Relaxed crystal structures

Ca3PdGe3 (Cmcm), relaxed in r2SCAN:
{"group": "Cmcm", "cell": {"a": 4.264, "b": 10.749, "c": 13.718}, "sites": [["Ca", "4c", 0, 0.0004, 0.25], ["Ca", "8f", 0, 0.2847, 0.1019], ["Pd", "4a", 0, 0, 0], ["Ge", "4c", 0, 0.7104, 0.25], ["Ge", "8f", 0, 0.4295, 0.5943]]}

Ca3PdGe3 (C2/m), relaxed in r2SCAN:
{"group": "C2/m", "cell": {"a": 10.682, "b": 4.44, "c": 14.221, "beta": 110.37}, "sites": [["Ca", "4i", 0.0356, 0, 0.3812], ["Ca", "4i", 0.2437, 0, 0.2313], ["Ca", "4i", 0.8991, 0, 0.0783], ["Pd", "4i", 0.7502, 0, 0.3978], ["Ge", "4i", 0.3691, 0, 0.4602], ["Ge", "4i", 0.539, 0, 0.2322], ["Ge", "4i", 0.6078, 0, 0.0764]]}

ZnInGeAs3 (C2221), relaxed in r2SCAN:
{"group": "C222_1", "cell": {"a": 17.38, "b": 5.821, "c": 5.798}, "sites": [["In", "4a", 0.7535, 0, 0], ["Zn", "4a", 0.4205, 0, 0], ["Ge", "4a", 0.0785, 0, 0], ["As", "4b", 0, 0.7493, 0.25], ["As", "8c", 0.843, 0.2529, 0.2581]]}
